Relaxed structures: P63/mmc Ta2AlC(0001) on Fd-3m Ge(110)

11 cells of Ta2AlC(0001) on 4 of Ge(110), with [5-4-10] along [1-10]; the film is strained by +3.8% and −2.7% in the plane and −0.1% along its normal. The learned potential PET-MAD placed the film on the substrate, for up to three pairs of terminations. DFT then relaxed up to 6 Å on each side of the interface, with the rest of the substrate held and the rest of the film rigid, and the same atoms of each slab alone.

The interface (22 Al, 22 C, 88 Ge, 8 H and 44 Ta atoms), relaxed in r2SCAN+rVV10:
184
Lattice="8.0016 0 0 0 11.316 0 0 0 50.4" pbc="T T F"
H 0.011 1.942 7.66
H 4.012 1.942 7.66
H 2.002 5.136 7.656
H 6.002 5.136 7.656
H 0.011 7.6 7.66
H 4.012 7.6 7.66
H 2.002 10.794 7.656
H 6.002 10.794 7.656
Ge 0.004 2.852 8.901
Ge 4.005 2.852 8.901
Ge 2.004 4.229 8.901
Ge 6.005 4.229 8.901
Ge 0.004 8.509 8.901
Ge 4.005 8.509 8.901
Ge 2.004 9.887 8.901
Ge 6.005 9.887 8.901
Ge 2.004 0.001 10.873
Ge 6.005 0.001 10.873
Ge 0.004 1.418 10.873
Ge 4.005 1.418 10.873
Ge 2.004 5.659 10.873
Ge 6.005 5.659 10.873
Ge 0.004 7.076 10.873
Ge 4.005 7.076 10.873
Ge 0.002 2.829 12.875
Ge 4.003 2.829 12.875
Ge 2.003 4.246 12.875
Ge 6.004 4.246 12.875
Ge 0.002 8.487 12.875
Ge 4.003 8.487 12.875
Ge 2.003 9.904 12.875
Ge 6.004 9.904 12.875
Ge 2 0 14.876
Ge 6.001 0 14.876
Ge 0 1.414 14.876
Ge 4.001 1.414 14.876
Ge 2 5.658 14.876
Ge 6.001 5.658 14.876
Ge 0 7.073 14.876
Ge 4.001 7.073 14.876
Ge 0 2.829 16.876
Ge 4.001 2.829 16.876
Ge 2 4.244 16.876
Ge 6.001 4.244 16.876
Ge 0 8.487 16.876
Ge 4.001 8.487 16.876
Ge 2 9.902 16.876
Ge 6.001 9.902 16.876
Ge 2 0 18.877
Ge 6.001 0 18.877
Ge 0 1.414 18.877
Ge 4.001 1.414 18.877
Ge 2 5.658 18.877
Ge 6.001 5.658 18.877
Ge 0 7.073 18.877
Ge 4.001 7.073 18.877
Ge 0 2.829 20.877
Ge 4.001 2.829 20.877
Ge 2 4.244 20.877
Ge 6.001 4.244 20.877
Ge 0 8.487 20.877
Ge 4.001 8.487 20.877
Ge 2 9.902 20.877
Ge 6.001 9.902 20.877
Ge 2 0 22.877
Ge 6.001 0 22.877
Ge 0 1.414 22.877
Ge 4.001 1.414 22.877
Ge 2 5.658 22.877
Ge 6.001 5.658 22.877
Ge 0 7.073 22.877
Ge 4.001 7.073 22.877
Ge 0.031 2.938 24.831
Ge 2.028 9.853 24.849
Ge 3.937 2.813 24.86
Ge 5.934 4.215 24.858
Ge 2.033 4.335 24.906
Ge 4.01 8.434 24.918
Ge 0.022 8.461 24.888
Ge 6.011 9.856 24.876
Ge 6.057 0.106 26.745
Ge 0.086 1.448 26.725
Ge 3.969 1.361 26.82
Ge 5.95 5.606 26.858
Ge 7.937 6.997 26.86
Ge 1.945 11.208 26.858
Ge 2.044 5.651 27.004
Ge 3.999 7.193 27.068
Ge 4.258 2.447 28.978
Ge 2.444 4.239 29.047
Ge 1.357 10.078 29.007
Ge 0.285 2.102 29.059
Ge 6.31 4.646 29.067
Ge 7.393 7.795 29.091
Ge 3.923 8.781 29.077
Ge 6.264 10.942 29.095
Ta 0.164 0.147 31.046
Ta 5.197 1.158 31.102
Ta 2.311 2.186 31.054
Ta 4.478 4.229 31.094
Ta 6.681 6.266 31.13
Ta 0.909 8.338 31.133
Ta 5.941 9.323 31.072
Ta 3.065 10.397 31.098
Ta 7.373 3.256 31.162
Ta 1.59 5.311 31.207
Ta 3.76 7.261 31.202
C 1.861 0.455 32.319
C 6.931 1.484 32.331
C 1.113 3.542 32.342
C 7.679 9.708 32.295
C 4.78 10.733 32.333
C 4.012 2.519 32.361
C 6.182 4.573 32.403
C 3.292 5.549 32.422
C 0.369 6.662 32.406
C 5.481 7.64 32.373
C 2.61 8.699 32.369
Ta 3.563 0.783 33.599
Ta 0.655 1.804 33.578
Ta 5.733 2.829 33.619
Ta 2.819 3.856 33.618
Ta 7.917 4.916 33.639
Ta 5.007 5.917 33.634
Ta 2.108 6.979 33.639
Ta 7.194 8.011 33.604
Ta 4.309 9.03 33.622
Ta 1.385 10.068 33.594
Ta 6.485 11.068 33.57
Al 0.213 0.089 35.829
Al 5.305 1.117 35.829
Al 2.396 2.146 35.829
Al 7.488 3.175 35.829
Al 4.578 4.204 35.829
Al 1.668 5.232 35.829
Al 6.76 6.261 35.829
Al 3.851 7.29 35.829
Al 0.941 8.318 35.829
Al 6.033 9.347 35.829
Al 3.123 10.376 35.829
Ta 3.581 0.785 38.052
Ta 0.672 1.814 38.052
Ta 5.764 2.842 38.052
Ta 2.854 3.871 38.052
Ta 7.946 4.9 38.052
Ta 5.036 5.929 38.052
Ta 2.127 6.957 38.052
Ta 7.218 7.986 38.052
Ta 4.309 9.015 38.052
Ta 1.399 10.043 38.052
Ta 6.491 11.072 38.052
C 1.873 0.443 39.309
C 6.965 1.472 39.309
C 4.055 2.501 39.309
C 1.145 3.53 39.309
C 6.237 4.558 39.309
C 3.328 5.587 39.309
C 0.418 6.616 39.309
C 5.51 7.644 39.309
C 2.6 8.673 39.309
C 7.692 9.702 39.309
C 4.782 10.731 39.309
Ta 0.16 0.105 40.554
Ta 5.252 1.134 40.554
Ta 2.342 2.163 40.554
Ta 7.434 3.191 40.554
Ta 4.524 4.22 40.554
Ta 1.615 5.249 40.554
Ta 6.707 6.278 40.554
Ta 3.797 7.306 40.554
Ta 0.887 8.335 40.554
Ta 5.979 9.364 40.554
Ta 3.069 10.393 40.554
Al 3.547 0.796 42.771
Al 0.637 1.824 42.771
Al 5.729 2.853 42.771
Al 2.82 3.882 42.771
Al 7.912 4.911 42.771
Al 5.002 5.939 42.771
Al 2.092 6.968 42.771
Al 7.184 7.997 42.771
Al 4.274 9.025 42.771
Al 1.365 10.054 42.771
Al 6.457 11.083 42.771

The strained slab of P63/mmc Ta2AlC(0001) alone (22 Al, 22 C and 44 Ta atoms), relaxed in r2SCAN+rVV10:
88
Lattice="8.0016 0 0 0 11.316 0 0 0 25.6" pbc="T T F"
Ta 0.102 0.113 7.033
Ta 5.194 1.141 7.033
Ta 2.284 2.17 7.033
Ta 7.376 3.199 7.033
Ta 4.466 4.228 7.033
Ta 1.557 5.256 7.033
Ta 6.649 6.285 7.033
Ta 3.739 7.314 7.033
Ta 0.829 8.343 7.033
Ta 5.921 9.371 7.033
Ta 3.011 10.4 7.033
C 1.811 0.445 8.21
C 6.903 1.473 8.21
C 3.994 2.502 8.21
C 1.084 3.531 8.21
C 6.176 4.56 8.21
C 3.266 5.588 8.21
C 0.356 6.617 8.21
C 5.448 7.646 8.21
C 2.539 8.675 8.21
C 7.631 9.703 8.21
C 4.721 10.732 8.21
Ta 3.52 0.778 9.466
Ta 0.61 1.807 9.466
Ta 5.702 2.836 9.466
Ta 2.792 3.864 9.466
Ta 7.884 4.893 9.466
Ta 4.974 5.922 9.466
Ta 2.065 6.951 9.466
Ta 7.157 7.979 9.467
Ta 4.247 9.008 9.466
Ta 1.337 10.037 9.466
Ta 6.429 11.066 9.467
Al 0.174 0.088 11.695
Al 5.266 1.116 11.695
Al 2.356 2.145 11.695
Al 7.448 3.174 11.695
Al 4.538 4.202 11.695
Al 1.629 5.231 11.695
Al 6.721 6.26 11.695
Al 3.811 7.289 11.695
Al 0.901 8.317 11.695
Al 5.993 9.346 11.695
Al 3.084 10.375 11.695
Ta 3.542 0.784 13.918
Ta 0.632 1.813 13.918
Ta 5.724 2.841 13.918
Ta 2.814 3.87 13.918
Ta 7.906 4.899 13.918
Ta 4.997 5.928 13.918
Ta 2.087 6.956 13.918
Ta 7.179 7.985 13.918
Ta 4.269 9.014 13.918
Ta 1.36 10.042 13.918
Ta 6.452 11.071 13.918
C 1.833 0.442 15.175
C 6.925 1.471 15.175
C 4.016 2.5 15.175
C 1.106 3.529 15.175
C 6.198 4.557 15.175
C 3.288 5.586 15.175
C 0.378 6.615 15.175
C 5.47 7.643 15.175
C 2.561 8.672 15.175
C 7.653 9.701 15.175
C 4.743 10.73 15.175
Ta 0.12 0.104 16.419
Ta 5.212 1.133 16.419
Ta 2.303 2.162 16.419
Ta 7.394 3.19 16.419
Ta 4.485 4.219 16.419
Ta 1.575 5.248 16.419
Ta 6.667 6.277 16.419
Ta 3.757 7.305 16.419
Ta 0.848 8.334 16.419
Ta 5.94 9.363 16.419
Ta 3.03 10.392 16.419
Al 3.507 0.795 18.637
Al 0.598 1.823 18.637
Al 5.69 2.852 18.637
Al 2.78 3.881 18.637
Al 7.872 4.91 18.637
Al 4.962 5.938 18.637
Al 2.053 6.967 18.637
Al 7.144 7.996 18.637
Al 4.235 9.024 18.637
Al 1.325 10.053 18.637
Al 6.417 11.082 18.637

The interface (22 Al, 22 C, 88 Ge, 8 H and 44 Ta atoms), relaxed in r2SCAN+rVV10:
184
Lattice="8.0016 0 0 0 11.316 0 0 0 50.4" pbc="T T F"
H 0.011 1.942 7.641
H 4.012 1.942 7.641
H 2.002 5.136 7.637
H 6.002 5.136 7.637
H 0.011 7.6 7.641
H 4.012 7.6 7.641
H 2.002 10.794 7.637
H 6.002 10.794 7.637
Ge 0.004 2.852 8.883
Ge 4.005 2.852 8.883
Ge 2.004 4.229 8.883
Ge 6.005 4.229 8.883
Ge 0.004 8.509 8.883
Ge 4.005 8.509 8.883
Ge 2.004 9.887 8.883
Ge 6.005 9.887 8.883
Ge 2.004 0.001 10.854
Ge 6.005 0.001 10.854
Ge 0.004 1.418 10.854
Ge 4.005 1.418 10.854
Ge 2.004 5.659 10.854
Ge 6.005 5.659 10.854
Ge 0.004 7.076 10.854
Ge 4.005 7.076 10.854
Ge 0.002 2.829 12.857
Ge 4.003 2.829 12.857
Ge 2.003 4.246 12.856
Ge 6.004 4.246 12.856
Ge 0.002 8.487 12.857
Ge 4.003 8.487 12.857
Ge 2.003 9.904 12.856
Ge 6.004 9.904 12.856
Ge 2 0 14.857
Ge 6.001 0 14.857
Ge 0 1.414 14.857
Ge 4.001 1.414 14.857
Ge 2 5.658 14.857
Ge 6.001 5.658 14.857
Ge 0 7.073 14.857
Ge 4.001 7.073 14.857
Ge 0 2.829 16.858
Ge 4.001 2.829 16.858
Ge 2 4.244 16.858
Ge 6.001 4.244 16.858
Ge 0 8.487 16.858
Ge 4.001 8.487 16.858
Ge 2 9.902 16.858
Ge 6.001 9.902 16.858
Ge 2 0 18.858
Ge 6.001 0 18.858
Ge 0 1.414 18.858
Ge 4.001 1.414 18.858
Ge 2 5.658 18.858
Ge 6.001 5.658 18.858
Ge 0 7.073 18.858
Ge 4.001 7.073 18.858
Ge 0 2.829 20.858
Ge 4.001 2.829 20.858
Ge 2 4.244 20.858
Ge 6.001 4.244 20.858
Ge 0 8.487 20.858
Ge 4.001 8.487 20.858
Ge 2 9.902 20.858
Ge 6.001 9.902 20.858
Ge 2 0 22.859
Ge 6.001 0 22.859
Ge 0 1.414 22.859
Ge 4.001 1.414 22.859
Ge 2 5.658 22.859
Ge 6.001 5.658 22.859
Ge 0 7.073 22.859
Ge 4.001 7.073 22.859
Ge 7.999 2.838 24.827
Ge 2.01 4.208 24.823
Ge 0.011 8.513 24.845
Ge 4.008 2.81 24.881
Ge 6.008 4.244 24.859
Ge 3.989 8.468 24.867
Ge 2.006 9.92 24.872
Ge 5.981 9.901 24.859
Ge 5.961 0.023 26.84
Ge 7.93 1.448 26.816
Ge 2.024 5.578 26.822
Ge 6.095 5.688 26.834
Ge 4.023 6.986 26.819
Ge 0.105 7.083 26.821
Ge 1.918 0.02 26.887
Ge 3.942 1.422 26.914
Ge 4.041 8.418 28.752
Ge 6.009 9.89 28.767
Ge 5.981 4.436 28.941
Ge 7.895 8.316 28.928
Ge 2.184 9.995 28.931
Ge 7.988 2.64 28.965
Ge 4.087 2.817 28.971
Ge 1.885 4.368 28.978
Al 1.736 5.907 31.121
Al 6.979 7.169 31.144
Al 3.039 11.152 31.146
Al 0.136 1.18 31.15
Al 5.2 1.967 31.185
Al 7.447 4.088 31.214
Al 4.806 5.087 31.201
Al 3.927 8.003 31.172
Al 0.949 9.214 31.212
Al 5.991 10.369 31.182
Al 2.534 2.976 31.251
Ta 7.978 5.758 33.344
Ta 5.092 6.78 33.345
Ta 2.141 7.793 33.299
Ta 7.224 8.869 33.339
Ta 4.308 9.866 33.329
Ta 6.502 0.65 33.359
Ta 3.588 1.614 33.386
Ta 0.706 2.706 33.368
Ta 5.789 3.686 33.37
Ta 2.915 4.722 33.359
Ta 1.387 10.928 33.35
C 4.793 0.266 34.602
C 1.875 1.314 34.616
C 6.989 2.348 34.619
C 4.076 3.355 34.615
C 1.178 4.412 34.607
C 6.267 5.42 34.608
C 3.358 6.46 34.583
C 0.433 7.493 34.58
C 5.518 8.518 34.587
C 2.596 9.534 34.567
C 7.688 10.582 34.599
Ta 1.638 6.133 35.837
Ta 6.727 7.155 35.84
Ta 3.808 8.178 35.828
Ta 0.9 9.208 35.829
Ta 5.99 10.232 35.84
Ta 3.078 11.252 35.846
Ta 0.172 0.98 35.855
Ta 5.269 1.997 35.857
Ta 2.361 3.038 35.856
Ta 7.458 4.072 35.859
Ta 4.548 5.094 35.852
Al 6.434 0.645 38.069
Al 3.524 1.674 38.069
Al 0.615 2.703 38.069
Al 5.707 3.731 38.069
Al 2.797 4.76 38.069
Al 7.889 5.789 38.069
Al 4.979 6.818 38.069
Al 2.07 7.846 38.069
Al 7.161 8.875 38.069
Al 4.252 9.904 38.069
Al 1.342 10.932 38.069
Ta 0.159 0.98 40.272
Ta 5.251 2.008 40.272
Ta 2.341 3.037 40.272
Ta 7.433 4.066 40.272
Ta 4.523 5.094 40.272
Ta 1.614 6.123 40.272
Ta 6.706 7.152 40.272
Ta 3.796 8.181 40.272
Ta 0.886 9.209 40.272
Ta 5.978 10.238 40.272
Ta 3.068 11.267 40.272
C 4.783 0.288 41.523
C 1.873 1.317 41.523
C 6.965 2.346 41.523
C 4.056 3.375 41.523
C 1.146 4.403 41.523
C 6.238 5.432 41.523
C 3.328 6.461 41.523
C 0.418 7.49 41.523
C 5.51 8.518 41.523
C 2.601 9.547 41.523
C 7.693 10.576 41.523
Ta 6.48 0.632 42.8
Ta 3.57 1.661 42.8
Ta 0.66 2.689 42.8
Ta 5.752 3.718 42.8
Ta 2.843 4.747 42.8
Ta 7.935 5.775 42.8
Ta 5.025 6.804 42.8
Ta 2.115 7.833 42.8
Ta 7.207 8.862 42.8
Ta 4.297 9.89 42.8
Ta 1.388 10.919 42.8

The strained slab of P63/mmc Ta2AlC(0001) alone (22 Al, 22 C and 44 Ta atoms), relaxed in r2SCAN+rVV10:
88
Lattice="8.0016 0 0 0 11.316 0 0 0 25.6" pbc="T T F"
Al 0.252 0.954 6.968
Al 5.346 1.982 6.968
Al 2.435 3.011 6.969
Al 7.527 4.04 6.968
Al 4.619 5.068 6.969
Al 1.709 6.097 6.968
Al 6.801 7.126 6.969
Al 3.891 8.155 6.969
Al 0.982 9.184 6.968
Al 6.075 10.211 6.969
Al 3.164 11.241 6.968
Ta 6.536 0.609 9.195
Ta 3.626 1.638 9.195
Ta 0.717 2.666 9.195
Ta 5.809 3.695 9.195
Ta 2.899 4.724 9.195
Ta 7.991 5.752 9.195
Ta 5.081 6.781 9.195
Ta 2.172 7.81 9.195
Ta 7.264 8.839 9.195
Ta 4.354 9.867 9.195
Ta 1.444 10.896 9.195
C 4.811 0.28 10.438
C 1.901 1.308 10.438
C 6.994 2.337 10.438
C 4.084 3.366 10.438
C 1.174 4.394 10.438
C 6.266 5.423 10.438
C 3.357 6.452 10.438
C 0.447 7.481 10.438
C 5.539 8.509 10.438
C 2.629 9.538 10.438
C 7.721 10.567 10.438
Ta 0.187 0.976 11.691
Ta 5.279 2.005 11.691
Ta 2.369 3.033 11.691
Ta 7.461 4.062 11.691
Ta 4.551 5.091 11.691
Ta 1.641 6.119 11.691
Ta 6.734 7.148 11.691
Ta 3.824 8.177 11.691
Ta 0.914 9.206 11.691
Ta 6.006 10.234 11.691
Ta 3.096 11.263 11.691
Al 6.456 0.636 13.907
Al 3.546 1.665 13.907
Al 0.636 2.694 13.907
Al 5.728 3.722 13.907
Al 2.818 4.751 13.907
Al 7.91 5.78 13.907
Al 5.001 6.809 13.907
Al 2.091 7.837 13.907
Al 7.183 8.866 13.907
Al 4.273 9.895 13.907
Al 1.364 10.923 13.907
Ta 0.18 0.97 16.11
Ta 5.272 1.999 16.11
Ta 2.363 3.028 16.11
Ta 7.455 4.057 16.11
Ta 4.545 5.085 16.11
Ta 1.635 6.114 16.11
Ta 6.727 7.143 16.11
Ta 3.817 8.171 16.11
Ta 0.908 9.2 16.11
Ta 6 10.229 16.11
Ta 3.09 11.258 16.11
C 4.804 0.279 17.362
C 1.895 1.308 17.362
C 6.987 2.337 17.362
C 4.077 3.366 17.362
C 1.167 4.394 17.362
C 6.259 5.423 17.362
C 3.35 6.452 17.362
C 0.44 7.481 17.362
C 5.532 8.509 17.362
C 2.622 9.538 17.362
C 7.714 10.567 17.362
Ta 6.501 0.623 18.638
Ta 3.592 1.651 18.638
Ta 0.682 2.68 18.638
Ta 5.774 3.709 18.638
Ta 2.864 4.738 18.638
Ta 7.956 5.766 18.638
Ta 5.046 6.795 18.638
Ta 2.137 7.824 18.638
Ta 7.229 8.852 18.638
Ta 4.319 9.881 18.638
Ta 1.409 10.91 18.638
